Relaxed point defects in ZnCO3 (R-3c)

Each is one defect in a periodic cell, named by the atoms that it adds and removes. Nearby atoms may have rearranged, and its site needn't be the most stable one. Unless it was free, the lattice is the bulk crystal's, which may come from another functional.

O in place of one Zn atom (C22O67Zn21, charge -3, atomic moments summing to 0.8 μB), loosely relaxed in r2SCAN:
110
Lattice="-2.3253 -1.3425 9.9716 -9.3013 2.6851 -4.9858 2.3253 -9.3977 -4.9858" pbc="T T T"
Zn -7.049 -4.069 -7.504
C -2.326 -6.695 -6.253
O -2.976 -7.809 -6.249
O -8.016 -2.707 -6.24
O -5.681 -6.757 -6.08
C -6.969 -6.716 -6.124
O -7.574 -5.58 -6.088
O -5.292 -3.772 -6.131
Zn -4.666 -5.374 -4.971
Zn -7 -1.323 -4.976
O -1.345 -7.978 -3.799
O -1.687 -5.164 -3.769
C -2.328 -4.045 -3.783
O -8.683 -1.218 -3.787
C -4.631 -8.066 -3.743
O -3.995 -6.939 -3.738
O 0.603 -6.883 -3.729
O -6.329 -5.148 -3.666
O -8.268 -4.042 -3.724
C -6.979 -4.038 -3.702
O -3.623 -4.046 -3.74
O -6.342 -2.916 -3.714
O -3.997 -1.141 -3.74
O -5.929 -0.025 -3.697
C -0.042 -8.021 -3.622
C -9.283 -0.055 -3.63
O -8.657 0.975 -3.352
O 0.558 -9.066 -3.343
Zn -2.34 -6.731 -2.498
Zn -4.658 -2.707 -2.479
Zn -6.977 1.413 -2.508
Zn -7.054 -6.703 -2.433
O -1.151 -1.386 -1.667
C -2.356 -1.375 -1.385
O -3.015 -8.288 -1.256
O -5.284 -6.497 -1.27
O -0.653 -6.498 -1.256
C -4.646 -5.382 -1.253
O -3.354 -5.374 -1.255
C -0.004 -5.382 -1.268
O -0.645 -4.268 -1.296
O -3.011 -0.246 -1.27
O -1.069 -9.385 -1.242
O -8.011 -5.323 -1.24
O -5.288 -4.265 -1.238
O -7.602 -2.477 -1.225
O -3.047 -2.483 -1.218
C -6.959 -1.358 -1.205
O -5.668 -1.356 -1.227
O -7.591 -0.245 -1.165
O -9.964 1.585 -1.168
Zn -4.71 -8.077 -0.007
Zn -0.009 -8.075 -0.005
O -9.305 -7.984 -0.002
Zn -6.995 -4.077 0.02
Zn -2.303 -3.982 -0.026
Zn -9.288 0.012 0.002
Zn -4.588 0.014 -0.001
O 0.671 -9.655 1.15
O -1.713 -7.812 1.145
O -3.633 -6.7 1.219
C -2.342 -6.7 1.191
O -6.247 -5.575 1.213
O -1.701 -5.58 1.214
O -4.007 -3.794 1.234
O -5.943 -2.687 1.247
C -4.651 -2.678 1.247
O -1.286 -2.728 1.228
O -8.646 -1.566 1.248
O -6.286 0.226 1.247
O -8.233 1.323 1.243
O -6.281 -7.815 1.266
O -8.653 -3.794 1.292
C -9.295 -2.682 1.262
O -4.015 -1.562 1.264
C -6.932 -6.685 1.394
O -8.13 -6.676 1.703
Zn -2.252 -1.359 2.436
Zn -2.326 -9.47 2.505
Zn -4.638 -5.352 2.476
Zn -0.002 -5.371 2.484
Zn -6.957 -1.332 2.49
O -0.633 -9.014 3.296
O -9.863 1.002 3.352
C -0.013 -7.992 3.606
C -9.26 -0.045 3.621
O -3.367 -8.034 3.691
O -5.3 -6.92 3.737
O -2.957 -5.145 3.711
O -5.674 -4.014 3.737
C -2.32 -4.024 3.698
O -1.031 -4.017 3.715
O -2.971 -2.913 3.664
O -9.908 -1.181 3.726
O -5.306 -1.123 3.735
C -4.67 0.004 3.739
O -0.616 -6.833 3.78
C -6.97 -4.016 3.782
O -7.61 -2.897 3.764
O -7.956 -0.083 3.791
Zn -2.293 -6.742 4.97
Zn -4.634 -2.69 4.966
O -4.007 -4.286 6.136
O -1.723 -2.488 6.087
C -2.328 -1.351 6.119
O -3.616 -1.313 6.084
O -1.283 -5.356 6.234
C -6.971 -1.365 6.249
O -6.32 -0.252 6.245
Zn -2.255 -3.992 7.494

O in place of one Zn atom (C22O67Zn21, charge +1, atomic moments summing to 2.7 μB), loosely relaxed in r2SCAN:
110
Lattice="-2.3253 -1.3425 9.9716 -9.3013 2.6851 -4.9858 2.3253 -9.3977 -4.9858" pbc="T T T"
Zn -6.887 -3.966 -7.362
O -7.64 -5.612 -6.299
O -2.956 -7.837 -6.222
C -6.982 -6.723 -6.249
O -5.697 -6.727 -6.19
C -2.31 -6.717 -6.22
O -5.247 -3.785 -6.156
O -8.002 -2.672 -6.241
Zn -4.641 -5.393 -4.966
Zn -6.958 -1.332 -4.984
O 1.819 -9.279 -4.472
O 0.628 -9.25 -3.863
C -0.007 -7.942 -3.822
O 0.724 -6.948 -3.832
O -8.272 -4.036 -3.755
O -8.676 -1.143 -3.769
C -4.621 -8.065 -3.741
O -1.236 -8.074 -3.741
O -3.97 -6.95 -3.733
O -6.34 -5.157 -3.739
O -1.657 -5.18 -3.748
O -3.597 -4.062 -3.73
C -2.306 -4.061 -3.745
C -6.982 -4.038 -3.742
O -6.343 -2.919 -3.735
O -4.005 -1.122 -3.734
C -9.302 -0.013 -3.708
O -5.938 0 -3.723
O -8.618 1.054 -3.612
Zn -7.005 -6.713 -2.488
Zn -4.663 -2.712 -2.51
Zn -6.941 1.361 -2.472
Zn -2.365 -6.673 -2.436
O -1.085 -1.38 -1.416
O -1.024 -9.389 -1.309
O -2.964 -8.283 -1.258
O -5.297 -6.498 -1.254
O -0.621 -6.497 -1.306
C 0.006 -5.368 -1.27
O -0.642 -4.259 -1.255
O -7.643 -2.474 -1.251
C -6.994 -1.363 -1.254
O -5.703 -1.372 -1.274
C -2.343 -1.371 -1.307
O -9.953 1.557 -1.278
O -8.021 -5.376 -1.242
C -4.666 -5.376 -1.24
O -3.373 -5.363 -1.225
O -5.311 -4.262 -1.247
O -3.018 -2.478 -1.243
O -7.622 -0.239 -1.239
O -2.98 -0.24 -1.245
Zn -4.686 -0.068 -0.067
Zn 0.002 -8.06 -0.014
Zn -4.659 -8.049 0.009
Zn -6.985 -4.051 -0.006
Zn -2.326 -4.014 -0.014
Zn -9.289 0.004 0.007
O 0.67 -9.632 1.175
O -6.346 -7.823 1.24
O -1.68 -7.818 1.19
O -3.614 -6.714 1.244
C -2.324 -6.706 1.216
O -6.259 -5.585 1.23
O -1.684 -5.585 1.219
O -5.926 -2.676 1.236
C -4.638 -2.677 1.248
O -1.29 -2.66 1.248
O -6.293 0.218 1.234
O -8.23 1.332 1.248
C -6.952 -6.683 1.307
O -8.65 -3.796 1.266
O -3.992 -3.789 1.255
C -9.291 -2.679 1.257
O -8.65 -1.563 1.259
O -3.989 -1.556 1.255
O -8.204 -6.607 1.465
Zn -2.316 -9.408 2.452
Zn -4.635 -5.366 2.499
Zn -0.011 -5.384 2.475
Zn -6.954 -1.342 2.486
Zn -2.369 -1.457 2.596
O -0.665 -9.116 3.536
O -9.918 1.094 3.597
C -0.015 -8.047 3.678
O -5.285 -6.949 3.74
O -0.628 -6.897 3.749
O -2.96 -5.165 3.718
C -2.322 -4.046 3.738
O -1.038 -4.03 3.726
O -9.941 -1.119 3.741
O -5.279 -1.116 3.728
C -9.296 0.007 3.703
C -4.642 0.001 3.712
O -3.347 -8.07 3.766
C -6.937 -4.008 3.776
O -5.651 -4.005 3.752
O -7.598 -2.9 3.752
O -2.988 -2.944 3.765
O -7.995 -0.024 3.767
Zn -2.31 -6.654 4.935
Zn -4.651 -2.693 5.021
O -1.282 -5.366 6.238
O -3.993 -4.291 6.216
O -1.681 -2.465 6.18
C -6.975 -1.347 6.242
O -3.603 -1.328 6.17
C -2.313 -1.341 6.179
O -6.329 -0.23 6.241
Zn -2.311 -4.006 7.473

O in place of one C atom (C21O67Zn22, charge -2), loosely relaxed in r2SCAN:
110
Lattice="-2.3253 -1.3425 9.9716 -9.3013 2.6851 -4.9858 2.3253 -9.3977 -4.9858" pbc="T T T"
Zn -7.019 -4.038 -7.448
O -7.513 -6.585 -6.954
O -2.778 -7.871 -6.282
C -2.208 -6.727 -6.249
O -5.297 -3.833 -6.208
O -8.033 -2.644 -6.216
O -7.648 -5.408 -6.124
O -5.322 -7.132 -5.887
Zn -4.786 -5.539 -5.077
Zn -6.984 -1.33 -4.959
O 0.494 -9.201 -4.042
C -0.066 -8.066 -3.862
O -1.355 -8.024 -3.781
O 0.622 -6.976 -3.78
O -3.634 -4.072 -3.764
C -2.35 -4.05 -3.762
O -8.692 -1.123 -3.777
O -4.024 -1.131 -3.771
O -8.683 1.11 -3.757
O -1.673 -5.148 -3.745
O -8.272 -4.017 -3.699
C -6.985 -4.021 -3.689
O -6.346 -2.893 -3.726
O -5.942 0.01 -3.691
C -4.6 -8.052 -3.576
O -6.331 -5.123 -3.632
O -3.973 -6.946 -3.52
O -5.893 -8.09 -3.437
Zn -2.289 -6.697 -2.46
Zn -4.653 -2.721 -2.525
Zn -6.981 -6.706 -2.445
Zn -6.944 1.44 -2.44
O -3.005 -0.266 -1.371
O -1.104 -9.366 -1.323
C -0.018 -5.331 -1.256
O -0.659 -4.215 -1.286
O -2.975 -2.485 -1.288
C -6.99 -1.418 -1.251
C -2.335 -1.362 -1.328
O -1.049 -1.347 -1.326
O -7.623 -0.321 -1.343
O -3.032 -8.274 -1.22
O -0.671 -6.443 -1.248
C -9.296 -5.378 -1.249
O -8.006 -5.385 -1.214
C -4.655 -5.359 -1.187
O -3.365 -5.362 -1.199
O -5.288 -4.238 -1.205
O -7.627 -2.542 -1.225
O -5.695 -1.419 -1.216
O -5.312 -6.462 -1.143
Zn -8.893 0.881 -0.298
Zn -4.662 -8.059 0.02
Zn 0.019 -8.09 -0.025
Zn -7.001 -4.055 0.037
Zn -2.32 -4.025 -0.022
Zn -4.687 -0.01 -0.042
Zn -0.023 -0.007 0.024
O -6.321 -7.81 1.236
O -1.665 -7.832 1.207
O -8.264 -6.702 1.249
C -2.314 -6.718 1.23
O -1.678 -5.6 1.227
C -4.688 -2.716 1.237
O -1.317 -2.679 1.154
C -0.025 -2.684 1.201
O -4.05 -1.59 1.195
O 0.639 -9.595 1.302
C -6.979 -6.703 1.261
O -3.603 -6.727 1.259
O -6.329 -5.588 1.297
O -8.687 -3.842 1.262
O -4.023 -3.816 1.251
C -9.296 -2.689 1.283
O -5.97 -2.718 1.27
O -6.306 0.219 1.259
O -8.646 -1.609 1.352
Zn -2.45 -1.405 2.401
Zn -2.305 -9.414 2.462
Zn -4.632 -5.401 2.541
Zn -0.011 -5.339 2.515
Zn -7.029 -1.343 2.514
O -1.059 -3.983 3.62
O -0.631 -9.18 3.715
O -3.237 -8.031 3.72
O -5.211 -6.977 3.729
O -0.63 -6.946 3.727
O -2.955 -5.161 3.747
O -5.69 -4.047 3.746
C -2.323 -4.022 3.701
O -3.03 -2.935 3.719
O -5.336 -1.117 3.714
O -1.046 -1.021 3.688
C -4.706 0.014 3.718
C -6.98 -4.062 3.766
O -7.634 -2.949 3.776
O -9.981 -1.125 3.763
C -9.329 -0.014 3.796
O -8.043 -0.041 3.841
O -9.965 1.106 3.799
Zn -2.299 -6.686 4.995
Zn -4.65 -2.687 4.973
O -1.295 -5.372 6.223
O -4.043 -4.263 6.205
O -1.657 -2.421 6.234
C -6.981 -1.348 6.231
O -3.611 -1.324 6.176
C -2.31 -1.333 6.233
O -6.32 -0.242 6.206
Zn -2.305 -3.997 7.394

O in place of one C atom (C21O67Zn22, charge -4), loosely relaxed in r2SCAN:
110
Lattice="-2.3253 -1.3425 9.9716 -9.3013 2.6851 -4.9858 2.3253 -9.3977 -4.9858" pbc="T T T"
Zn -7.032 -4.14 -7.452
O -7.909 -5.601 -6.46
O -2.775 -7.881 -6.28
C -2.148 -6.761 -6.282
O -5.305 -3.832 -6.221
O -8.024 -2.692 -6.219
O -5.283 -6.856 -6.038
Zn -4.598 -5.453 -5.005
Zn -6.967 -1.357 -4.952
O 0.414 -9.083 -4.228
C -0.104 -7.98 -3.936
O -1.399 -7.94 -3.808
O 0.583 -6.889 -3.796
O -3.626 -4.047 -3.784
C -2.332 -4.029 -3.765
O -8.684 -1.17 -3.775
O -6.327 -5.137 -3.728
O -1.679 -5.133 -3.737
O -8.258 -4.014 -3.743
C -6.97 -4.036 -3.728
O -6.325 -2.904 -3.715
O -5.914 0.008 -3.704
O -8.619 1.051 -3.733
C -4.623 -8.031 -3.619
O -3.96 -6.931 -3.579
O -5.9 -8.035 -3.527
Zn -9.283 -2.674 -2.469
Zn -4.657 -2.677 -2.502
Zn -7.062 -6.806 -2.389
Zn -2.289 -6.698 -2.447
Zn -6.907 1.409 -2.41
O 1.639 -9.555 -2.209
O -3.02 -0.297 -1.455
O -1.164 -9.31 -1.428
O -7.62 -0.246 -1.375
O -5.321 -4.241 -1.259
O -0.638 -4.223 -1.276
O -2.998 -2.513 -1.286
C -2.35 -1.381 -1.304
C -6.993 -1.329 -1.259
O -3.087 -8.263 -1.243
O -5.326 -6.463 -1.175
O -0.674 -6.453 -1.228
C -9.267 -5.366 -1.215
O -7.976 -5.353 -1.17
C -4.676 -5.356 -1.227
O -3.386 -5.352 -1.234
C -0.012 -5.358 -1.249
O -7.628 -2.466 -1.218
O -5.688 -1.365 -1.205
O -1.084 -1.383 -1.184
Zn -9.14 1.696 -0.502
Zn 0.101 -8.248 0.027
Zn -4.667 -8.074 0.032
Zn -7.005 -3.998 0.044
Zn -2.309 -3.998 -0.004
Zn -4.64 -0.007 -0.002
Zn -0.04 -0.028 0.153
O -1.66 -7.837 1.17
O -3.598 -6.728 1.22
C -2.307 -6.73 1.2
O -1.678 -5.605 1.212
O -4.036 -3.829 1.158
C -4.649 -2.693 1.208
O -1.286 -2.675 1.234
C 0.003 -2.717 1.238
O -3.988 -1.593 1.204
O -6.332 0.232 1.244
O -6.27 -7.795 1.29
O -8.218 -6.708 1.27
C -6.94 -6.697 1.286
O -6.307 -5.569 1.292
O -8.694 -3.886 1.262
C -9.299 -2.726 1.305
O -5.94 -2.685 1.253
O -8.658 -1.65 1.396
O 0.609 -9.505 1.501
Zn -2.091 -9.544 2.368
Zn -4.639 -5.39 2.5
Zn -7.04 -1.321 2.472
Zn -2.281 -1.347 2.727
O -3.128 -3.06 3.507
C -2.367 -4.101 3.61
O -1.114 -4.043 3.56
O -3.185 -8.1 3.656
O -5.118 -6.988 3.721
O -0.607 -6.932 3.697
O -2.997 -5.243 3.729
C -6.996 -4.057 3.75
O -5.705 -4.044 3.732
O -5.369 -1.108 3.668
C -4.751 0.027 3.661
O -0.601 -9.155 3.812
O -7.64 -2.942 3.766
O -8.017 -0.028 3.815
O -9.949 -1.136 3.862
C -9.31 -0.023 3.886
O -9.915 1.099 4.018
O -1.633 -1.446 4.717
Zn -4.592 -2.646 4.95
Zn -2.281 -6.69 4.957
O -3.551 -1.364 6.03
C -2.114 -1.401 6.019
O -1.296 -5.4 6.234
O -4.028 -4.251 6.202
O -6.341 -2.493 6.163
C -6.952 -1.357 6.21
O -6.282 -0.262 6.187
O -1.601 -2.379 6.739
Zn -2.293 -3.987 7.43

O in place of one C atom (C21O67Zn22, charge -1, atomic moments summing to 0.9 μB), loosely relaxed in r2SCAN:
110
Lattice="-2.3253 -1.3425 9.9716 -9.3013 2.6851 -4.9858 2.3253 -9.3977 -4.9858" pbc="T T T"
Zn -6.98 -6.712 -9.941
Zn -7.006 -4.05 -7.476
O -7.164 -6.712 -6.69
O -7.777 -5.486 -6.269
O -2.851 -7.83 -6.234
C -2.234 -6.706 -6.241
O -5.315 -3.8 -6.245
O -8.035 -2.672 -6.234
O -5.24 -6.905 -6.032
Zn -4.685 -5.403 -5.006
Zn -6.993 -1.337 -4.982
O 0.601 -9.168 -3.83
C -0.023 -8.045 -3.779
O 0.628 -6.933 -3.779
O -3.633 -4.048 -3.77
C -2.342 -4.039 -3.755
O -4.029 -1.123 -3.75
O -8.673 1.102 -3.766
C -4.656 -8.059 -3.677
O -1.312 -8.037 -3.742
O -6.348 -5.132 -3.713
O -1.682 -5.144 -3.736
O -8.283 -4.019 -3.726
C -6.994 -4.024 -3.731
O -6.349 -2.9 -3.749
O -8.679 -1.129 -3.748
O -5.953 0.017 -3.712
O -4.014 -6.954 -3.609
Zn -6.973 -6.704 -2.497
Zn -2.324 -6.72 -2.474
Zn -4.668 -2.694 -2.504
Zn -6.979 1.39 -2.495
O -1.095 -9.403 -1.261
C -0.021 -5.361 -1.251
O -0.66 -4.239 -1.263
O -2.978 -2.467 -1.268
C -2.332 -1.349 -1.273
O -1.043 -1.345 -1.274
O -7.641 -0.259 -1.26
O -2.982 -0.239 -1.279
O -3.023 -8.289 -1.238
O -5.315 -6.467 -1.21
O -0.672 -6.472 -1.242
C -9.292 -5.376 -1.245
O -8.002 -5.377 -1.235
C -4.661 -5.36 -1.231
O -3.371 -5.364 -1.231
O -5.296 -4.239 -1.243
O -7.63 -2.49 -1.248
C -6.995 -1.364 -1.247
O -5.703 -1.357 -1.243
Zn 0.009 -8.107 0.005
Zn -4.659 -8.049 -0.003
Zn -6.984 -4.033 0.001
Zn -2.331 -4.034 -0.015
Zn -4.67 0.008 -0.015
Zn -9.27 0.159 -0.049
O -6.32 -7.806 1.196
O -1.674 -7.832 1.225
O -8.256 -6.701 1.246
C -6.969 -6.696 1.237
O -3.605 -6.715 1.242
C -2.318 -6.715 1.237
O -1.677 -5.597 1.246
O -8.677 -3.794 1.246
O -4.017 -3.8 1.247
C -9.312 -2.669 1.236
O -5.955 -2.694 1.243
C -4.669 -2.689 1.238
O -1.309 -2.697 1.198
C -0.018 -2.693 1.22
O -8.676 -1.553 1.232
O -4.027 -1.568 1.225
O -6.342 0.216 1.221
O 0.619 -9.624 1.308
O -6.328 -5.575 1.265
O -8.273 1.322 1.35
Zn -2.375 -1.342 2.43
Zn -2.312 -9.405 2.483
Zn -4.636 -5.373 2.501
Zn -0.009 -5.362 2.506
Zn -7.014 -1.337 2.47
O -0.633 -9.177 3.741
O -3.263 -8.044 3.72
O -5.198 -6.934 3.728
O -0.628 -6.941 3.732
O -2.946 -5.143 3.739
C -6.995 -4.031 3.733
O -5.704 -4.029 3.733
C -2.325 -4.011 3.74
O -1.038 -3.989 3.734
O -7.64 -2.912 3.737
O -2.998 -2.912 3.738
O -9.963 -1.125 3.738
O -5.346 -1.126 3.726
C -4.7 -0.006 3.735
O -0.908 -1.119 3.758
C -9.321 -0.005 3.751
O -8.032 -0.018 3.764
O -9.964 1.109 3.751
Zn -2.311 -6.706 4.983
Zn -4.664 -2.685 4.972
O -1.304 -5.363 6.221
O -4.034 -4.257 6.22
O -1.684 -2.458 6.228
O -3.627 -1.35 6.224
C -6.99 -1.34 6.236
C -2.334 -1.348 6.247
O -6.333 -0.232 6.223
Zn -2.329 -4.022 7.462

O in place of one C atom (C21O67Zn22, charge -3, atomic moments summing to 0.9 μB), loosely relaxed in r2SCAN:
110
Lattice="-2.3253 -1.3425 9.9716 -9.3013 2.6851 -4.9858 2.3253 -9.3977 -4.9858" pbc="T T T"
Zn -6.984 -4.01 -7.514
O -7.534 -6.615 -7.033
O -7.846 -5.453 -6.399
O -2.835 -7.885 -6.254
C -2.205 -6.762 -6.264
O -5.309 -3.841 -6.233
O -8.024 -2.65 -6.219
O -5.45 -6.963 -6.045
Zn -4.683 -5.514 -5.062
Zn -6.98 -1.335 -4.943
O 0.501 -9.165 -4.025
C -0.059 -8.033 -3.879
O -1.349 -7.985 -3.813
O 0.624 -6.936 -3.807
O -3.629 -4.066 -3.787
C -2.339 -4.041 -3.768
O -8.705 -1.121 -3.755
O -4.01 -1.135 -3.782
O -6.338 -5.123 -3.749
O -1.674 -5.145 -3.737
O -8.262 -3.988 -3.729
C -6.972 -4.017 -3.734
O -6.327 -2.887 -3.725
O -5.92 0.015 -3.69
O -8.664 1.109 -3.678
C -4.588 -8.05 -3.607
O -3.946 -6.941 -3.624
O -5.872 -8.063 -3.491
Zn -2.281 -6.685 -2.466
Zn -4.656 -2.691 -2.514
Zn -7.078 -6.785 -2.427
Zn -6.921 1.423 -2.447
O -1.103 -9.303 -1.429
O -2.994 -0.263 -1.389
O -3.032 -8.254 -1.254
O -3.385 -5.349 -1.25
O -5.324 -4.241 -1.279
O -0.65 -4.205 -1.264
O -3.003 -2.489 -1.278
C -2.345 -1.368 -1.275
O -7.644 -0.24 -1.302
O -5.322 -6.464 -1.206
O -0.658 -6.44 -1.24
C -9.288 -5.382 -1.241
O -7.999 -5.368 -1.197
C -4.674 -5.355 -1.248
C -0.012 -5.33 -1.247
O -7.654 -2.469 -1.218
O -5.717 -1.366 -1.212
O -1.076 -1.387 -1.169
C -7.015 -1.342 -1.234
Zn -9.016 1.185 -0.366
Zn -4.656 -8.051 0.002
Zn -6.993 -4.009 0.017
Zn -2.32 -3.99 -0.001
Zn -4.638 -0.018 -0.011
Zn -0.019 -0.015 0.043
Zn 0.063 -8.154 0.058
O -4.047 -3.834 1.138
O -1.672 -7.828 1.183
O -8.224 -6.695 1.246
O -3.61 -6.721 1.212
C -2.322 -6.718 1.199
O -1.685 -5.599 1.201
O -8.68 -3.84 1.228
C -4.657 -2.698 1.197
O -3.997 -1.599 1.193
O -6.273 -7.785 1.284
C -6.946 -6.687 1.268
O -6.311 -5.559 1.275
C -9.302 -2.687 1.284
O -5.95 -2.691 1.252
C -0.021 -2.674 1.28
O -1.314 -2.641 1.3
O -6.299 0.219 1.269
O 0.652 -9.502 1.378
O -8.666 -1.609 1.389
Zn -2.13 -9.548 2.331
Zn -4.651 -5.392 2.503
Zn -0.007 -5.364 2.512
Zn -7.025 -1.355 2.492
Zn -2.285 -1.375 2.732
O -3.153 -3.105 3.491
C -2.387 -4.137 3.605
O -1.13 -4.076 3.572
O -3.248 -8.094 3.67
O -5.198 -6.996 3.732
O -0.633 -6.955 3.698
O -3.008 -5.283 3.718
O -5.707 -4.051 3.743
O -5.319 -1.096 3.66
C -4.7 0.034 3.653
O -0.62 -9.183 3.756
C -6.994 -4.064 3.756
O -7.641 -2.951 3.771
O -7.994 -0.041 3.824
O -9.95 -1.113 3.875
C -9.287 -0.014 3.887
O -9.875 1.12 4.002
O -1.588 -1.551 4.646
Zn -4.588 -2.66 4.944
Zn -2.302 -6.717 4.964
C -2.105 -1.4 5.957
O -3.532 -1.346 5.965
O -1.299 -5.385 6.222
O -4.031 -4.262 6.201
C -6.956 -1.347 6.226
O -6.29 -0.247 6.199
O -1.598 -2.339 6.737
Zn -2.294 -3.968 7.415

O in place of one C atom (C21O67Zn22, charge +1, atomic moments summing to 0.9 μB), loosely relaxed in r2SCAN:
110
Lattice="-2.3253 -1.3425 9.9716 -9.3013 2.6851 -4.9858 2.3253 -9.3977 -4.9858" pbc="T T T"
Zn -6.966 -4.033 -7.548
O -2.968 -7.83 -6.27
O -5.554 -6.78 -6.227
C -2.346 -6.698 -6.24
O -3.01 -5.592 -6.219
O -7.76 -5.503 -6.231
O -5.306 -3.844 -6.226
O -8.022 -2.729 -6.246
Zn -7.001 -1.373 -5.011
Zn -4.636 -5.321 -4.888
O 0.598 -9.167 -3.822
O -1.324 -8.037 -3.768
C -0.037 -8.042 -3.788
O 0.619 -6.934 -3.767
O -6.361 -5.159 -3.757
O -6.341 -2.921 -3.753
O -5.923 -0.05 -3.786
C -4.647 -8.067 -3.706
O -4.014 -6.942 -3.719
O -1.676 -5.136 -3.742
O -8.281 -4.014 -3.712
C -6.991 -4.031 -3.739
O -3.6 -4.007 -3.714
C -2.308 -4.015 -3.734
O -8.679 -1.109 -3.739
O -8.664 1.128 -3.717
Zn -6.877 1.273 -2.624
Zn -6.998 -6.712 -2.488
Zn -2.341 -6.714 -2.482
Zn -4.658 -2.678 -2.499
O 1.388 -9.47 -1.408
O -1.063 -9.385 -1.279
O -5.3 -4.253 -1.26
O -2.967 -2.469 -1.256
C -6.974 -1.364 -1.251
O -5.686 -1.358 -1.275
C -2.331 -1.348 -1.267
O -1.04 -1.34 -1.261
O -2.987 -0.239 -1.282
O -3.001 -8.287 -1.235
O -5.312 -6.486 -1.247
O -0.681 -6.488 -1.226
O -8.034 -5.376 -1.25
C -4.661 -5.373 -1.249
O -3.371 -5.373 -1.242
C -0.012 -5.384 -1.249
O -0.633 -4.255 -1.246
O -7.63 -2.473 -1.242
O -7.608 -0.242 -1.234
O -8.907 1.838 -1.114
Zn -4.657 -8.047 -0.011
Zn -6.985 -4.059 -0.031
Zn -2.33 -4.033 -0.014
Zn -4.689 0.018 -0.045
Zn -0.11 -7.994 0.119
Zn -9.217 -0.115 0.154
O 0.65 -9.611 1.207
O -6.327 -7.838 1.219
C -6.986 -6.728 1.244
O -6.357 -5.608 1.248
O -8.672 -3.844 1.229
O -4.026 -3.793 1.235
O -5.989 -2.723 1.231
C -4.706 -2.703 1.205
O -4.087 -1.566 1.163
O -1.74 -7.821 1.28
O -8.278 -6.755 1.266
O -3.649 -6.685 1.269
C -2.365 -6.688 1.273
O -1.698 -5.586 1.263
C -9.306 -2.727 1.263
O -1.304 -2.663 1.267
C -0.009 -2.672 1.261
O -8.63 -1.627 1.309
O -6.33 0.217 1.257
O -8.263 1.323 1.308
Zn -2.495 -1.328 2.32
Zn -2.355 -9.414 2.495
Zn -4.658 -5.353 2.5
Zn -0.008 -5.348 2.51
Zn -6.974 -1.368 2.536
O -0.669 -9.167 3.717
C -0.023 -8.052 3.729
O -3.384 -8.029 3.73
O -0.659 -6.929 3.733
O -2.93 -5.056 3.739
C -6.991 -4.063 3.741
O -5.699 -4.054 3.742
C -2.288 -3.942 3.733
O -7.641 -2.952 3.733
O -2.928 -2.817 3.703
O -9.966 -1.125 3.743
O -5.307 -1.127 3.724
C -9.315 -0.009 3.743
C -4.674 0 3.729
O -9.962 1.108 3.732
O -0.994 -3.937 3.762
O -8.028 -0.015 3.751
Zn -2.347 -6.685 4.958
Zn -4.634 -2.694 4.966
O -1.288 -5.379 6.229
O -3.985 -4.245 6.226
O -6.303 -2.482 6.2
O -1.662 -2.444 6.19
C -6.954 -1.375 6.196
O -3.606 -1.34 6.211
C -2.321 -1.329 6.198
O -6.338 -0.245 6.212
Zn -2.324 -4.015 7.475
Zn -2.338 -1.342 9.947
